Relaxed point defects in HfZrSi (P4/mbm)

Each is one defect in a periodic cell, named by the atoms that it adds and removes. Nearby atoms may have rearranged, and its site needn't be the most stable one. Unless it was free, the lattice is the bulk crystal's, which may come from another functional.

One Hf vacancy (Hf15Si16Zr16, net moment 1.3 μB), relaxed in r2SCAN:
47
Lattice="0 0 10.4688 -6.5923 -6.5923 -5.2344 6.5923 -6.5923 5.2344" pbc="T T T"
Zr -4.332 -7.628 -2.617
Si -3.278 -9.892 -1.293
Si -6.586 -6.587 -1.302
Si -3.282 -3.301 -1.296
Hf -0.996 -10.884 0
Hf -2.251 -7.634 0
Hf -4.332 -5.541 0
Hf -1.034 -4.364 0
Si -0.004 -13.167 1.293
Si -3.278 -9.892 1.293
Si -6.586 -6.587 1.302
Si 0.006 -6.617 1.294
Si -3.282 -3.301 1.296
Zr -4.332 -7.628 2.617
Zr 2.249 -7.64 2.616
Zr -2.271 -5.568 2.617
Zr 1.03 -4.329 2.616
Zr -1.033 -2.267 2.619
Zr 1.035 -10.929 2.653
Zr -1.04 -8.854 2.653
Si -3.291 -9.882 3.932
Si -0.005 -6.578 3.938
Hf -1.042 -10.931 5.234
Hf 1.043 -8.845 5.234
Hf -2.245 -7.628 5.234
Hf 4.337 -7.633 5.234
Hf 2.256 -5.552 5.234
Hf -4.337 -5.547 5.234
Hf -1.067 -4.33 5.234
Hf 1.046 -2.254 5.234
Si -3.291 -9.882 6.537
Si -0.005 -6.578 6.531
Zr 1.035 -10.929 7.816
Zr -1.04 -8.854 7.816
Zr 2.249 -7.64 7.853
Zr -2.271 -5.568 7.852
Zr 4.321 -5.568 7.855
Zr 1.03 -4.329 7.853
Zr -1.033 -2.267 7.85
Si -0.004 -13.167 9.176
Si 3.271 -9.883 9.175
Si 0.006 -6.617 9.175
Hf 4.369 -7.636 10.469
Hf 2.252 -5.52 10.469
Hf 1.042 -2.25 10.469
Si 3.271 -9.883 11.763
Zr 4.321 -5.568 13.083

One Zr vacancy (Hf16Si16Zr15, net moment 1.7 μB), relaxed in r2SCAN:
47
Lattice="0 0 10.4688 -6.5923 -6.5923 -5.2344 6.5923 -6.5923 5.2344" pbc="T T T"
Si -6.591 -6.591 -3.937
Zr -4.324 -7.625 -2.617
Si -6.591 -6.591 -1.297
Hf -1.039 -10.928 -0.005
Hf -2.246 -7.632 0.001
Hf -4.336 -5.543 -0.001
Hf -1.039 -4.335 0
Si -3.295 -9.887 1.297
Si 0.04 -6.599 1.307
Si -3.289 -3.308 1.305
Zr 1.03 -10.933 2.617
Zr -1.044 -8.859 2.617
Zr -4.329 -7.62 2.617
Zr -2.235 -5.572 2.617
Zr 1.033 -4.325 2.617
Zr -1.033 -2.271 2.617
Si -3.295 -9.887 3.937
Si 3.29 -9.849 3.927
Si 0.04 -6.599 3.927
Si -3.289 -3.308 3.93
Si 3.303 -3.316 3.925
Hf -1.039 -10.928 5.24
Hf 1.061 -8.828 5.228
Hf -2.246 -7.632 5.233
Hf -4.336 -5.543 5.236
Hf -1.039 -4.335 5.234
Hf 1.052 -2.245 5.234
Hf 4.361 -7.646 5.276
Hf 2.242 -5.528 5.276
Si -0.012 -6.586 6.539
Zr 1.032 -10.918 7.852
Zr -1.03 -8.857 7.852
Zr 2.264 -7.625 7.852
Zr 4.336 -5.553 7.852
Zr -2.276 -5.531 7.852
Zr 1.026 -4.329 7.852
Zr -1.029 -2.263 7.852
Si -0.012 -6.586 9.164
Hf 4.361 -7.646 10.428
Hf 2.242 -5.528 10.428
Hf 1.061 -8.828 10.475
Hf 1.052 -2.245 10.469
Si 3.29 -9.849 11.776
Si 6.573 -6.586 11.779
Si 3.303 -3.316 11.779
Zr 4.24 -5.648 13.086
Si 6.573 -6.586 14.393

One Si vacancy (Hf16Si15Zr16), relaxed in r2SCAN:
47
Lattice="0 0 10.4688 -6.5923 -6.5923 -5.2344 6.5923 -6.5923 5.2344" pbc="T T T"
Zr -4.357 -7.621 -2.592
Si -3.299 -3.299 -1.299
Hf -1.046 -10.957 -0.026
Hf -2.255 -7.639 -0.005
Hf -4.334 -5.552 0.004
Hf -1.029 -4.32 -0.001
Si 0 -6.592 1.299
Si -3.287 -3.286 1.301
Zr 1.028 -10.95 2.643
Zr -1.018 -8.875 2.621
Zr -4.322 -7.625 2.622
Zr 2.264 -7.628 2.621
Zr -2.264 -5.557 2.621
Zr 1.018 -4.31 2.621
Zr -1.028 -2.235 2.643
Si 0 -6.592 3.936
Si -3.293 -3.293 3.936
Si 3.293 -3.293 3.936
Si 0 0 3.989
Hf -1.04 -10.926 5.238
Hf 1.047 -8.848 5.23
Hf -2.273 -7.622 5.234
Hf 4.364 -7.638 5.209
Hf 2.273 -5.563 5.234
Hf -4.364 -5.547 5.209
Hf -1.047 -4.337 5.23
Hf 1.04 -2.259 5.238
Si 0 -6.592 6.534
Si -3.306 -3.306 6.535
Si 3.306 -3.306 6.535
Si 0 0 6.544
Zr 1.032 -10.914 7.857
Zr -1.035 -8.857 7.855
Zr 2.282 -7.611 7.855
Zr -2.282 -5.574 7.855
Zr 4.357 -5.564 7.877
Zr 1.035 -4.328 7.855
Zr -1.032 -2.271 7.857
Si 0 0 9.135
Si 0 -6.592 9.171
Si 3.299 -3.299 9.17
Hf 1.046 -2.228 10.443
Hf 1.029 -8.865 10.468
Hf 4.334 -7.633 10.472
Hf 2.255 -5.545 10.464
Si 3.286 -3.287 11.77
Zr 4.322 -5.56 13.091
